Relaxed structures from a DFT study of these cases:
- the reaction SiMe3(NMe2) → SiMe3* + NMe2* (with further changes of bonds; SiMe3(NMe2) = (dimethylamino)trimethylsilane) on bare C54-TiSi2(001)
- the reaction SiMe3(NMe2) → C5H14NSi* + H* (by C-H scission; SiMe3(NMe2) = (dimethylamino)trimethylsilane) on bare C54-TiSi2(001)
- (dimethylamino)trimethylsilane adsorbed on bare C54-TiSi2(001)

They can include metastable forms and reference structures, such as a clean host or a free molecule. Learned potentials proposed many of the starting structures, and made any amorphous part.

A slab (C5H15NSi65Ti32), relaxed in r2SCAN+rVV10 with the first 48 atoms held:
118
Lattice="12.5473 0 0 -1.763 12.492 0 0 0 27.5" pbc="T T F"
Si 4.962 0.254 6
Ti 2.242 0.781 6
Si 12.07 1.307 6
Si 9.447 1.816 6
Ti 6.727 2.342 6
Si 4.008 2.869 6
Si 1.384 3.377 6
Ti 11.212 3.904 6
Si 8.493 4.43 6
Si 5.869 4.939 6
Ti 3.15 5.465 6
Si 0.43 5.992 6
Si 10.354 6.5 6
Ti 7.634 7.027 6
Si 4.915 7.553 6
Si 2.292 8.062 6
Ti -0.428 8.588 6
Si 9.4 9.115 6
Si 6.776 9.623 6
Ti 4.057 10.15 6
Si 1.338 10.676 6
Si -1.286 11.184 6
Ti 8.542 11.711 6
Si 5.822 12.238 6
Ti 0 0 8.127
Si 9.828 0.527 8.127
Si 7.204 1.035 8.127
Ti 4.485 1.562 8.127
Si 1.765 2.088 8.127
Si 11.689 2.596 8.127
Ti 8.97 3.123 8.127
Si 6.25 3.65 8.127
Si 3.627 4.158 8.127
Ti 0.907 4.684 8.127
Si 10.735 5.211 8.127
Si 8.112 5.719 8.127
Ti 5.392 6.246 8.127
Si 2.673 6.773 8.127
Si 0.049 7.281 8.127
Ti 9.877 7.808 8.127
Si 7.158 8.334 8.127
Si 4.534 8.842 8.127
Ti 1.814 9.369 8.127
Si -0.905 9.896 8.127
Si 9.019 10.404 8.127
Ti 6.299 10.93 8.127
Si 3.58 11.457 8.127
Si 0.956 11.965 8.127
Ti 6.254 0.001 10.248
Si 3.531 0.554 10.244
Si 9.916 4.157 10.234
Ti -0.847 6.236 10.222
Si 8.939 6.783 10.245
Si 2.743 10.405 10.241
Si 9.992 11.391 10.234
Si 7.081 12.054 10.221
Si 0.885 1.107 10.324
Ti 10.752 1.55 10.323
Si 8.019 2.138 10.272
Si 5.426 2.545 10.266
Ti 2.701 3.118 10.261
Si -0.009 3.647 10.338
Ti 7.179 4.686 10.255
Si 4.493 5.147 10.264
Si 1.882 5.671 10.279
Si 6.349 7.261 10.311
Ti 3.643 7.776 10.349
Si 0.923 8.3 10.256
Si 10.827 8.766 10.296
Ti 0.032 10.919 10.334
Ti 8.082 9.395 10.385
Si 5.366 9.949 10.358
Si 8.546 11.81 12.038
Si 3.149 1.725 12.335
Si 10.305 3.025 12.308
Ti 2.108 11.688 12.338
Ti 8.36 0.903 12.424
Si 7.758 3.486 12.418
Ti 5.024 3.774 12.38
Si 2.236 4.425 12.431
Si -0.39 5.057 12.394
Ti 9.493 5.471 12.368
Si 6.763 5.972 12.447
Si 4.178 6.207 12.414
Ti 1.473 7.002 12.373
Si 8.843 7.896 12.407
Ti 5.741 8.541 12.414
Si 3.113 9.331 12.37
Si 0.584 9.419 12.38
Ti 10.444 10.084 12.421
Si -0.697 12.395 12.372
Si 5.655 1.114 12.458
Si 11.351 7.45 12.455
Si 4.866 11.301 12.535
Ti 0.48 2.44 12.639
Si 7.856 9.838 13.177
H 9.934 0.687 14.153
H -1.614 11.653 14.939
H 9.463 2.204 15.024
H 0.589 4.399 15.046
C 9.879 1.2 15.13
N 0.216 2.31 15.056
H 1.886 0.998 15.201
H 2.29 2.718 15.211
H 11.439 3.965 15.26
C -0.087 3.691 15.525
C 1.576 1.974 15.568
H 9.223 0.615 15.782
Si 11.59 1.176 15.883
C 10.514 11.938 15.908
H 9.707 11.239 16.141
H 0.038 3.773 16.61
H 1.598 1.974 16.666
H -1.256 11.824 16.666
C 11.383 1.73 17.661
H 10.798 2.646 17.756
H 10.841 0.939 18.187
H -0.219 1.874 18.187

A slab (C5H15NSi65Ti32), relaxed in r2SCAN+rVV10 with the first 48 atoms held:
118
Lattice="12.5473 0 0 -1.763 12.492 0 0 0 27.5" pbc="T T F"
Si 4.962 0.254 6
Ti 2.242 0.781 6
Si 12.07 1.307 6
Si 9.447 1.816 6
Ti 6.727 2.342 6
Si 4.008 2.869 6
Si 1.384 3.377 6
Ti 11.212 3.904 6
Si 8.493 4.43 6
Si 5.869 4.939 6
Ti 3.15 5.465 6
Si 0.43 5.992 6
Si 10.354 6.5 6
Ti 7.634 7.027 6
Si 4.915 7.553 6
Si 2.292 8.062 6
Ti -0.428 8.588 6
Si 9.4 9.115 6
Si 6.776 9.623 6
Ti 4.057 10.15 6
Si 1.338 10.676 6
Si -1.286 11.184 6
Ti 8.542 11.711 6
Si 5.822 12.238 6
Ti 0 0 8.127
Si 9.828 0.527 8.127
Si 7.204 1.035 8.127
Ti 4.485 1.562 8.127
Si 1.765 2.088 8.127
Si 11.689 2.596 8.127
Ti 8.97 3.123 8.127
Si 6.25 3.65 8.127
Si 3.627 4.158 8.127
Ti 0.907 4.684 8.127
Si 10.735 5.211 8.127
Si 8.112 5.719 8.127
Ti 5.392 6.246 8.127
Si 2.673 6.773 8.127
Si 0.049 7.281 8.127
Ti 9.877 7.808 8.127
Si 7.158 8.334 8.127
Si 4.534 8.842 8.127
Ti 1.814 9.369 8.127
Si -0.905 9.896 8.127
Si 9.019 10.404 8.127
Ti 6.299 10.93 8.127
Si 3.58 11.457 8.127
Si 0.956 11.965 8.127
Si 0.899 1.085 10.239
Ti 2.706 3.123 10.241
Ti 11.66 6.247 10.241
Si 0.921 8.277 10.231
Ti 8.09 9.371 10.249
Ti 4.519 12.49 10.245
Ti 10.754 1.562 10.343
Si 8.058 2.052 10.259
Si 5.435 2.534 10.294
Si -0.04 3.705 10.281
Si 9.878 4.194 10.26
Si 4.483 5.181 10.263
Si 1.852 5.668 10.283
Si 8.926 6.826 10.287
Si 6.305 7.316 10.263
Ti 3.609 7.805 10.326
Si 10.822 8.795 10.306
Si 5.344 9.948 10.284
Si 2.709 10.461 10.291
Ti 0.018 10.931 10.332
Si 9.875 11.424 10.273
Si 7.252 11.912 10.286
Si 3.554 0.545 10.356
Ti 7.181 4.683 10.356
Si 1.3 0.009 12.327
Si 0.55 9.376 12.301
Si 11.311 0.076 12.398
Ti 8.618 0.741 12.383
Ti 0.379 2.407 12.38
Si 10.237 3.088 12.396
Si 7.725 3.154 12.396
Ti 5.02 3.859 12.377
Si 2.273 4.339 12.445
Ti 9.334 5.513 12.38
Si 6.635 6.208 12.4
Si 4.124 6.302 12.399
Ti 1.446 6.977 12.385
Ti 5.762 8.638 12.388
Si 3.092 9.28 12.362
Ti 10.434 10.12 12.42
Si 4.992 11.285 12.426
Si 5.773 1.167 12.466
Si 3.11 1.985 12.467
Si -0.456 5.053 12.453
Si 11.255 7.41 12.47
Si 8.524 8.193 12.471
Si 7.68 10.556 12.471
Ti 2.137 11.684 12.606
H -1.259 9.447 14.607
H -1.257 11.259 14.594
H 2.018 8.406 14.876
H 3.863 1.108 15.076
N 1.829 11.496 15.068
H 3.555 10.26 15.23
C -1.058 10.359 15.19
H 3.88 11.994 15.246
H 2.186 0.592 15.267
C 3.217 0.363 15.543
C 3.195 11.22 15.596
H 0.626 7.842 15.813
C 1.432 8.581 15.783
Si 0.701 10.299 15.856
H 10.78 10.365 16.022
H 3.326 0.445 16.63
H 2.085 8.4 16.64
H 3.205 11.219 16.694
C 0.542 10.746 17.671
H -0.047 11.65 17.833
H 0.013 9.923 18.161
H 1.498 10.864 18.184

A slab (C5H15NSi65Ti32), relaxed in r2SCAN+rVV10 with the first 48 atoms held:
118
Lattice="12.5473 0 0 -1.763 12.492 0 0 0 27.5" pbc="T T F"
Si 4.962 0.254 6
Ti 2.242 0.781 6
Si 12.07 1.307 6
Si 9.447 1.816 6
Ti 6.727 2.342 6
Si 4.008 2.869 6
Si 1.384 3.377 6
Ti 11.212 3.904 6
Si 8.493 4.43 6
Si 5.869 4.939 6
Ti 3.15 5.465 6
Si 0.43 5.992 6
Si 10.354 6.5 6
Ti 7.634 7.027 6
Si 4.915 7.553 6
Si 2.292 8.062 6
Ti -0.428 8.588 6
Si 9.4 9.115 6
Si 6.776 9.623 6
Ti 4.057 10.15 6
Si 1.338 10.676 6
Si -1.286 11.184 6
Ti 8.542 11.711 6
Si 5.822 12.238 6
Ti 0 0 8.127
Si 9.828 0.527 8.127
Si 7.204 1.035 8.127
Ti 4.485 1.562 8.127
Si 1.765 2.088 8.127
Si 11.689 2.596 8.127
Ti 8.97 3.123 8.127
Si 6.25 3.65 8.127
Si 3.627 4.158 8.127
Ti 0.907 4.684 8.127
Si 10.735 5.211 8.127
Si 8.112 5.719 8.127
Ti 5.392 6.246 8.127
Si 2.673 6.773 8.127
Si 0.049 7.281 8.127
Ti 9.877 7.808 8.127
Si 7.158 8.334 8.127
Si 4.534 8.842 8.127
Ti 1.814 9.369 8.127
Si -0.905 9.896 8.127
Si 9.019 10.404 8.127
Ti 6.299 10.93 8.127
Si 3.58 11.457 8.127
Si 0.956 11.965 8.127
Si 8.067 2.051 10.25
Ti 2.697 3.125 10.245
Ti -0.882 6.245 10.245
Ti 8.091 9.37 10.242
Ti 4.508 12.49 10.242
Si 3.536 0.579 10.288
Si 0.908 1.07 10.261
Ti 10.759 1.562 10.34
Si 5.426 2.554 10.304
Si -0.046 3.704 10.289
Si 9.877 4.204 10.277
Ti 7.18 4.681 10.344
Si 4.487 5.169 10.272
Si 1.859 5.666 10.288
Si 8.937 6.813 10.317
Si 6.299 7.316 10.251
Ti 3.603 7.807 10.342
Si 0.905 8.304 10.26
Si 10.826 8.79 10.289
Si 5.352 9.947 10.286
Si 2.723 10.441 10.26
Ti 0.025 10.931 10.345
Si 9.875 11.422 10.263
Si 7.248 11.913 10.285
Si 11.279 0.041 12.397
Ti 8.605 0.735 12.384
Ti 0.348 2.382 12.39
Si 10.207 3.05 12.387
Si 7.684 3.139 12.36
Ti 5.006 3.851 12.44
Si 6.665 6.218 12.355
Si 4.143 6.302 12.391
Ti 1.472 6.995 12.385
Ti 5.754 8.634 12.385
Si 3.08 9.332 12.392
Si 0.57 9.417 12.393
Ti 10.416 10.101 12.387
Ti 2.18 11.761 12.387
Si -0.517 12.449 12.392
Si 5.859 1.164 12.456
Si 3.088 1.93 12.457
Si 2.234 4.303 12.461
Si -0.408 5.066 12.453
Ti 9.363 5.511 12.468
Si 11.267 7.447 12.452
Si 8.493 8.213 12.466
Si 7.652 10.564 12.457
Si 4.941 11.303 12.462
H 5.161 3.019 14.538
H 8.838 6.339 14.496
H 9.393 4.597 14.666
H 5.034 4.789 14.921
H 7.011 1.776 15.203
C 9.111 5.524 15.191
H 6.075 6.869 15.233
C 5.35 3.811 15.299
N 6.742 3.811 15.666
H 9.99 5.871 15.736
C 7.239 2.489 16.006
H 8.325 2.508 16.128
H 4.664 3.54 16.117
C 6.469 6.68 16.236
Si 7.597 5.197 16.27
H 7.025 7.571 16.539
H 6.799 2.098 16.935
H 5.622 6.564 16.916
C 8.199 4.883 18.012
H 8.908 4.054 18.06
H 8.707 5.768 18.402
H 7.368 4.652 18.683

A slab (C5H15NSi65Ti32), relaxed in r2SCAN+rVV10 with the first 48 atoms held:
118
Lattice="12.5473 0 0 -1.763 12.492 0 0 0 27.5" pbc="T T F"
Si 4.962 0.254 6
Ti 2.242 0.781 6
Si 12.07 1.307 6
Si 9.447 1.816 6
Ti 6.727 2.342 6
Si 4.008 2.869 6
Si 1.384 3.377 6
Ti 11.212 3.904 6
Si 8.493 4.43 6
Si 5.869 4.939 6
Ti 3.15 5.465 6
Si 0.43 5.992 6
Si 10.354 6.5 6
Ti 7.634 7.027 6
Si 4.915 7.553 6
Si 2.292 8.062 6
Ti -0.428 8.588 6
Si 9.4 9.115 6
Si 6.776 9.623 6
Ti 4.057 10.15 6
Si 1.338 10.676 6
Si -1.286 11.184 6
Ti 8.542 11.711 6
Si 5.822 12.238 6
Ti 0 0 8.127
Si 9.828 0.527 8.127
Si 7.204 1.035 8.127
Ti 4.485 1.562 8.127
Si 1.765 2.088 8.127
Si 11.689 2.596 8.127
Ti 8.97 3.123 8.127
Si 6.25 3.65 8.127
Si 3.627 4.158 8.127
Ti 0.907 4.684 8.127
Si 10.735 5.211 8.127
Si 8.112 5.719 8.127
Ti 5.392 6.246 8.127
Si 2.673 6.773 8.127
Si 0.049 7.281 8.127
Ti 9.877 7.808 8.127
Si 7.158 8.334 8.127
Si 4.534 8.842 8.127
Ti 1.814 9.369 8.127
Si -0.905 9.896 8.127
Si 9.019 10.404 8.127
Ti 6.299 10.93 8.127
Si 3.58 11.457 8.127
Si 0.956 11.965 8.127
Ti 6.272 0 10.246
Ti 2.696 3.124 10.244
Ti -0.882 6.247 10.243
Ti 8.091 9.368 10.245
Si 3.536 0.58 10.289
Si 0.911 1.068 10.259
Ti 10.762 1.559 10.336
Si 8.066 2.05 10.252
Si 5.426 2.552 10.312
Si -0.041 3.702 10.288
Si 9.872 4.202 10.267
Ti 7.182 4.681 10.348
Si 4.489 5.166 10.274
Si 1.859 5.669 10.288
Si 8.934 6.82 10.307
Si 6.294 7.32 10.251
Ti 3.602 7.808 10.334
Si 0.903 8.299 10.261
Si 10.826 8.789 10.288
Si 5.354 9.948 10.289
Si 2.724 10.438 10.262
Ti 0.026 10.93 10.35
Si 9.878 11.421 10.262
Si 7.246 11.913 10.288
Si 11.27 0.037 12.396
Ti 8.596 0.73 12.386
Si 3.113 1.917 12.447
Ti 0.352 2.38 12.385
Si 7.704 3.145 12.363
Si 10.225 3.06 12.371
Si 2.223 4.308 12.447
Ti 9.351 5.504 12.437
Si 6.669 6.226 12.355
Si 4.14 6.321 12.375
Ti 1.46 6.988 12.389
Ti 5.766 8.638 12.387
Si 3.092 9.324 12.392
Si 0.58 9.413 12.394
Ti 10.425 10.103 12.385
Ti 2.178 11.755 12.384
Si -0.528 12.449 12.394
Si 5.852 1.162 12.468
Ti 5.003 3.86 12.453
Si -0.423 5.068 12.453
Si 11.251 7.44 12.454
Si 8.514 8.202 12.47
Si 7.677 10.554 12.466
Si 4.924 11.302 12.465
H 4.88 4.759 14.48
H 9.827 4.873 14.531
H 5.616 3.089 14.689
H 8.691 6.242 14.898
H 9.348 2.703 15.192
C 5.214 3.98 15.193
H 6.496 7.042 15.236
C 9.132 5.315 15.281
N 8.12 4.351 15.63
H 4.324 3.67 15.744
C 8.676 3.057 15.984
H 7.881 2.315 16.091
H 9.802 5.593 16.11
C 6.365 6.626 16.24
Si 6.554 4.773 16.259
H 5.361 6.897 16.576
H 9.248 3.085 16.924
H 7.083 7.116 16.902
H 6.387 3.027 18.035
C 6.358 4.118 18
H 5.398 4.431 18.417
H 7.145 4.494 18.659

A slab (C5H15NSi65Ti32), relaxed in r2SCAN+rVV10 with the first 48 atoms held:
118
Lattice="12.5473 0 0 -1.763 12.492 0 0 0 27.5" pbc="T T F"
Si 4.962 0.254 6
Ti 2.242 0.781 6
Si 12.07 1.307 6
Si 9.447 1.816 6
Ti 6.727 2.342 6
Si 4.008 2.869 6
Si 1.384 3.377 6
Ti 11.212 3.904 6
Si 8.493 4.43 6
Si 5.869 4.939 6
Ti 3.15 5.465 6
Si 0.43 5.992 6
Si 10.354 6.5 6
Ti 7.634 7.027 6
Si 4.915 7.553 6
Si 2.292 8.062 6
Ti -0.428 8.588 6
Si 9.4 9.115 6
Si 6.776 9.623 6
Ti 4.057 10.15 6
Si 1.338 10.676 6
Si -1.286 11.184 6
Ti 8.542 11.711 6
Si 5.822 12.238 6
Ti 0 0 8.127
Si 9.828 0.527 8.127
Si 7.204 1.035 8.127
Ti 4.485 1.562 8.127
Si 1.765 2.088 8.127
Si 11.689 2.596 8.127
Ti 8.97 3.123 8.127
Si 6.25 3.65 8.127
Si 3.627 4.158 8.127
Ti 0.907 4.684 8.127
Si 10.735 5.211 8.127
Si 8.112 5.719 8.127
Ti 5.392 6.246 8.127
Si 2.673 6.773 8.127
Si 0.049 7.281 8.127
Ti 9.877 7.808 8.127
Si 7.158 8.334 8.127
Si 4.534 8.842 8.127
Ti 1.814 9.369 8.127
Si -0.905 9.896 8.127
Si 9.019 10.404 8.127
Ti 6.299 10.93 8.127
Si 3.58 11.457 8.127
Si 0.956 11.965 8.127
Ti 2.701 3.12 10.231
Si 9.938 4.14 10.24
Ti -0.839 6.22 10.238
Si 8.946 6.779 10.247
Si 2.729 10.417 10.245
Si 9.967 11.406 10.247
Si 7.096 12.042 10.228
Ti 6.258 0.004 10.252
Si 3.52 0.567 10.261
Si 0.893 1.126 10.306
Ti 10.754 1.546 10.322
Si 8.031 2.139 10.257
Si 5.418 2.545 10.259
Ti 7.184 4.691 10.254
Si 4.498 5.152 10.265
Si 1.883 5.671 10.272
Si 6.348 7.268 10.307
Ti 3.64 7.781 10.349
Si 0.927 8.297 10.258
Si 10.83 8.755 10.296
Ti 0.018 10.924 10.341
Si -0.001 3.639 10.35
Ti 8.085 9.393 10.39
Si 5.358 9.953 10.353
Si 8.549 11.853 12.106
Si 10.264 2.99 12.33
Ti 2.055 11.7 12.349
Si -0.841 12.395 12.331
Ti 8.304 0.884 12.381
Si 3.161 1.815 12.354
Si 7.766 3.472 12.414
Ti 5.069 3.778 12.368
Si 2.333 4.418 12.388
Si -0.378 5.029 12.435
Ti 9.494 5.457 12.367
Si 6.766 5.994 12.438
Si 4.196 6.213 12.423
Ti 1.491 6.991 12.369
Si 8.808 7.878 12.416
Ti 5.725 8.551 12.411
Si 3.095 9.347 12.374
Si 0.568 9.402 12.382
Ti 10.412 10.061 12.412
Si 5.6 1.08 12.475
Si 11.343 7.438 12.453
Si 4.82 11.284 12.545
Ti 0.589 2.456 12.668
Si 7.833 9.836 13.159
H 0.733 11.86 14.667
H 9.873 12.104 14.814
H 10.968 1.961 15.05
N 0.513 2.366 15.068
H 11.397 3.68 15.079
H 1.12 4.398 15.091
H 3.35 0.853 15.164
H 2.421 3.245 15.405
C 2.616 0.105 15.47
C 11.661 2.693 15.464
C 1.37 3.465 15.596
C 10.345 12.096 15.798
Si 0.957 0.828 15.953
H 10.731 11.086 15.965
H 1.255 12.07 16.342
H 9.573 12.278 16.549
H 11.549 2.712 16.555
H 1.214 3.598 16.672
C 1.133 1.247 17.775
H 2.05 1.795 17.996
H 0.293 1.806 18.19
H 1.185 0.298 18.318

A slab (C5H15NSi65Ti32), relaxed in r2SCAN+rVV10 with the first 48 atoms held:
118
Lattice="12.5473 0 0 -1.763 12.492 0 0 0 27.5" pbc="T T F"
Si 4.962 0.254 6
Ti 2.242 0.781 6
Si 12.07 1.307 6
Si 9.447 1.816 6
Ti 6.727 2.342 6
Si 4.008 2.869 6
Si 1.384 3.377 6
Ti 11.212 3.904 6
Si 8.493 4.43 6
Si 5.869 4.939 6
Ti 3.15 5.465 6
Si 0.43 5.992 6
Si 10.354 6.5 6
Ti 7.634 7.027 6
Si 4.915 7.553 6
Si 2.292 8.062 6
Ti -0.428 8.588 6
Si 9.4 9.115 6
Si 6.776 9.623 6
Ti 4.057 10.15 6
Si 1.338 10.676 6
Si -1.286 11.184 6
Ti 8.542 11.711 6
Si 5.822 12.238 6
Ti 0 0 8.127
Si 9.828 0.527 8.127
Si 7.204 1.035 8.127
Ti 4.485 1.562 8.127
Si 1.765 2.088 8.127
Si 11.689 2.596 8.127
Ti 8.97 3.123 8.127
Si 6.25 3.65 8.127
Si 3.627 4.158 8.127
Ti 0.907 4.684 8.127
Si 10.735 5.211 8.127
Si 8.112 5.719 8.127
Ti 5.392 6.246 8.127
Si 2.673 6.773 8.127
Si 0.049 7.281 8.127
Ti 9.877 7.808 8.127
Si 7.158 8.334 8.127
Si 4.534 8.842 8.127
Ti 1.814 9.369 8.127
Si -0.905 9.896 8.127
Si 9.019 10.404 8.127
Ti 6.299 10.93 8.127
Si 3.58 11.457 8.127
Si 0.956 11.965 8.127
Ti 6.273 0 10.247
Ti 2.698 3.124 10.244
Ti 11.664 6.247 10.247
Ti 8.085 9.368 10.242
Si 3.539 0.581 10.289
Si 0.895 1.082 10.256
Ti 10.756 1.562 10.345
Si 8.061 2.056 10.263
Si 5.435 2.544 10.287
Si -0.037 3.701 10.301
Si 9.873 4.202 10.253
Ti 7.18 4.683 10.347
Si 4.484 5.174 10.26
Si 1.855 5.665 10.289
Si 8.929 6.827 10.289
Si 6.301 7.313 10.258
Ti 3.604 7.807 10.348
Si 0.904 8.294 10.254
Si 10.82 8.798 10.315
Si 5.35 9.948 10.286
Si 2.722 10.438 10.261
Ti 0.032 10.928 10.34
Si 9.891 11.398 10.265
Si 7.25 11.911 10.288
Si 11.304 0.035 12.354
Ti 8.614 0.735 12.381
Ti 0.369 2.387 12.416
Si 10.225 3.101 12.366
Si 7.71 3.159 12.404
Ti 5.036 3.858 12.385
Ti 9.336 5.518 12.388
Si 6.645 6.205 12.391
Si 4.135 6.279 12.393
Ti 1.451 6.978 12.386
Si 8.497 8.172 12.45
Ti 5.736 8.623 12.38
Si 3.076 9.334 12.4
Si 0.565 9.401 12.369
Ti 2.189 11.762 12.381
Si -0.48 12.468 12.354
Si 5.866 1.179 12.47
Si 3.136 1.952 12.465
Si 2.273 4.308 12.463
Si -0.46 5.065 12.471
Si 11.258 7.414 12.477
Ti 10.398 10.101 12.461
Si 7.61 10.548 12.45
Si 4.947 11.314 12.467
H -1.098 10.276 14.435
H 12.04 2.357 14.477
H 9.643 10.461 14.714
H 10.051 1.196 15.024
H 1.079 1.852 15.189
C 10.632 10.328 15.179
H 0.642 12.429 15.237
C 0.013 1.964 15.389
H 10.624 9.366 15.697
N 11.953 0.729 15.794
C 10.518 0.826 15.952
H -0.116 2.774 16.122
C 0.32 12.122 16.237
H 8.319 12.342 16.172
Si -1.514 11.796 16.301
H 0.863 11.207 16.489
H 10.232 1.519 16.756
H 2.392 0.405 16.942
C 10.505 11.324 18.031
H 9.439 11.093 18.083
H 11.045 10.436 18.37
H 10.706 12.132 18.738

A slab (C5H15NSi65Ti32), relaxed in r2SCAN+rVV10 with the first 48 atoms held:
118
Lattice="12.5473 0 0 -1.763 12.492 0 0 0 27.5" pbc="T T F"
Si 4.962 0.254 6
Ti 2.242 0.781 6
Si 12.07 1.307 6
Si 9.447 1.816 6
Ti 6.727 2.342 6
Si 4.008 2.869 6
Si 1.384 3.377 6
Ti 11.212 3.904 6
Si 8.493 4.43 6
Si 5.869 4.939 6
Ti 3.15 5.465 6
Si 0.43 5.992 6
Si 10.354 6.5 6
Ti 7.634 7.027 6
Si 4.915 7.553 6
Si 2.292 8.062 6
Ti -0.428 8.588 6
Si 9.4 9.115 6
Si 6.776 9.623 6
Ti 4.057 10.15 6
Si 1.338 10.676 6
Si -1.286 11.184 6
Ti 8.542 11.711 6
Si 5.822 12.238 6
Ti 0 0 8.127
Si 9.828 0.527 8.127
Si 7.204 1.035 8.127
Ti 4.485 1.562 8.127
Si 1.765 2.088 8.127
Si 11.689 2.596 8.127
Ti 8.97 3.123 8.127
Si 6.25 3.65 8.127
Si 3.627 4.158 8.127
Ti 0.907 4.684 8.127
Si 10.735 5.211 8.127
Si 8.112 5.719 8.127
Ti 5.392 6.246 8.127
Si 2.673 6.773 8.127
Si 0.049 7.281 8.127
Ti 9.877 7.808 8.127
Si 7.158 8.334 8.127
Si 4.534 8.842 8.127
Ti 1.814 9.369 8.127
Si -0.905 9.896 8.127
Si 9.019 10.404 8.127
Ti 6.299 10.93 8.127
Si 3.58 11.457 8.127
Si 0.956 11.965 8.127
Ti 7.165 4.698 10.234
Si 1.798 5.79 10.211
Ti 3.61 7.813 10.239
Ti 0.026 10.922 10.224
Si 3.565 0.499 10.268
Si 0.948 0.999 10.315
Ti 10.757 1.554 10.306
Si 8.029 2.143 10.318
Si 5.41 2.627 10.269
Si 0.012 3.62 10.286
Si 9.904 4.139 10.253
Si 4.443 5.266 10.283
Ti -0.879 6.25 10.324
Si 8.954 6.752 10.259
Si 6.342 7.244 10.288
Si 0.867 8.38 10.283
Si 10.796 8.861 10.253
Ti 8.092 9.369 10.313
Si 5.397 9.861 10.258
Si 2.764 10.352 10.273
Si 9.845 11.49 10.275
Si 7.191 12.01 10.28
Ti 6.258 0.013 10.371
Ti 2.707 3.1 10.409
Si 10.223 2.926 12.331
Si 2.188 4.718 12.266
Si 5.618 1.512 12.417
Ti 4.892 3.99 12.37
Si -0.355 4.775 12.402
Ti 9.502 5.45 12.388
Ti 1.272 7.074 12.388
Si 11.13 7.725 12.374
Si 8.606 7.892 12.378
Ti 5.925 8.547 12.395
Si 3.142 9.002 12.447
Si 0.476 9.72 12.429
Ti 10.259 10.175 12.363
Si 7.646 10.879 12.373
Si 5.081 10.966 12.376
Ti 2.341 11.652 12.355
Si -0.393 12.111 12.386
Ti 8.47 0.856 12.471
Ti 0.574 2.356 12.489
Si 7.573 3.526 12.458
Si 6.79 5.9 12.451
Si 4.024 6.637 12.466
Si 11.207 0.365 12.572
Si 3.111 1.545 12.607
N 2.252 2.096 14.195
H 3.249 3.982 14.273
H 7.698 1.298 14.437
H 1.439 0.214 14.764
Si 10.339 0.821 14.763
C 2.916 3.174 14.939
C 8.439 0.768 15.071
C 1.958 1.064 15.207
H 6.319 12.241 15.222
H 11.963 2.65 15.394
H 10.31 3.245 15.391
H 8.788 10.897 15.357
H 3.787 2.789 15.486
C 10.933 2.385 15.645
H 2.881 0.698 15.676
H 2.23 3.64 15.654
C 9.175 11.833 15.77
H 10.266 11.775 15.778
H 8.326 1.312 16.016
H 1.322 1.487 15.991
H 10.881 2.232 16.728
H 8.831 11.911 16.806

A slab (C5H15NSi65Ti32), relaxed in r2SCAN+rVV10 with the first 48 atoms held:
118
Lattice="12.5473 0 0 -1.763 12.492 0 0 0 27.5" pbc="T T F"
Si 4.962 0.254 6
Ti 2.242 0.781 6
Si 12.07 1.307 6
Si 9.447 1.816 6
Ti 6.727 2.342 6
Si 4.008 2.869 6
Si 1.384 3.377 6
Ti 11.212 3.904 6
Si 8.493 4.43 6
Si 5.869 4.939 6
Ti 3.15 5.465 6
Si 0.43 5.992 6
Si 10.354 6.5 6
Ti 7.634 7.027 6
Si 4.915 7.553 6
Si 2.292 8.062 6
Ti -0.428 8.588 6
Si 9.4 9.115 6
Si 6.776 9.623 6
Ti 4.057 10.15 6
Si 1.338 10.676 6
Si -1.286 11.184 6
Ti 8.542 11.711 6
Si 5.822 12.238 6
Ti 0 0 8.127
Si 9.828 0.527 8.127
Si 7.204 1.035 8.127
Ti 4.485 1.562 8.127
Si 1.765 2.088 8.127
Si 11.689 2.596 8.127
Ti 8.97 3.123 8.127
Si 6.25 3.65 8.127
Si 3.627 4.158 8.127
Ti 0.907 4.684 8.127
Si 10.735 5.211 8.127
Si 8.112 5.719 8.127
Ti 5.392 6.246 8.127
Si 2.673 6.773 8.127
Si 0.049 7.281 8.127
Ti 9.877 7.808 8.127
Si 7.158 8.334 8.127
Si 4.534 8.842 8.127
Ti 1.814 9.369 8.127
Si -0.905 9.896 8.127
Si 9.019 10.404 8.127
Ti 6.299 10.93 8.127
Si 3.58 11.457 8.127
Si 0.956 11.965 8.127
Ti 6.271 -0.001 10.246
Si 8.077 2.039 10.241
Ti 2.698 3.123 10.246
Ti -0.869 6.243 10.24
Si 6.296 7.329 10.239
Ti 8.1 9.366 10.242
Si 3.537 0.579 10.289
Si 0.912 1.071 10.261
Ti 10.763 1.563 10.33
Si 5.431 2.544 10.298
Si -0.048 3.706 10.296
Si 9.862 4.226 10.289
Ti 7.173 4.679 10.337
Si 4.484 5.177 10.269
Si 1.861 5.665 10.286
Si 8.946 6.794 10.349
Ti 3.604 7.806 10.342
Si 0.908 8.299 10.261
Si 10.827 8.786 10.281
Si 5.354 9.948 10.287
Si 2.726 10.439 10.26
Si 9.878 11.428 10.264
Si 7.247 11.91 10.283
Ti 0.029 10.928 10.353
Si 7.718 3.13 12.333
Si 6.675 6.234 12.32
Si 11.285 0.054 12.401
Ti 8.613 0.727 12.381
Ti 0.365 2.388 12.389
Si 10.247 3.056 12.362
Ti 5.04 3.864 12.401
Si 4.145 6.307 12.398
Ti 1.461 6.982 12.382
Si 11.215 7.448 12.426
Ti 5.769 8.638 12.385
Si 3.089 9.331 12.394
Si 0.581 9.405 12.401
Ti 10.421 10.104 12.374
Si 7.672 10.573 12.446
Ti 2.183 11.759 12.383
Si -0.516 12.455 12.394
Si 5.87 1.17 12.478
Si 3.128 1.943 12.467
Si 2.276 4.307 12.467
Si -0.447 5.072 12.467
Si 8.521 8.207 12.461
Si 4.941 11.308 12.465
Ti 9.306 5.495 12.608
H 5.557 4.802 14.51
H 6.597 3.373 14.889
H 7.027 7.778 14.941
H 10.72 4.127 15.066
N 9.056 5.44 15.097
H 9.452 7.528 15.25
H 9.162 3.322 15.288
C 6.169 4.3 15.277
H 10.885 6.495 15.26
C 9.746 4.204 15.553
C 9.857 6.586 15.616
Si 7.438 5.519 15.93
C 6.79 7.267 15.878
H 5.702 7.253 15.991
H 5.492 4.036 16.095
H 9.906 4.219 16.637
H 9.871 6.597 16.714
H 7.204 7.865 16.693
C 7.673 5.051 17.731
H 7.847 3.983 17.869
H 8.478 5.595 18.229
H 6.746 5.299 18.256
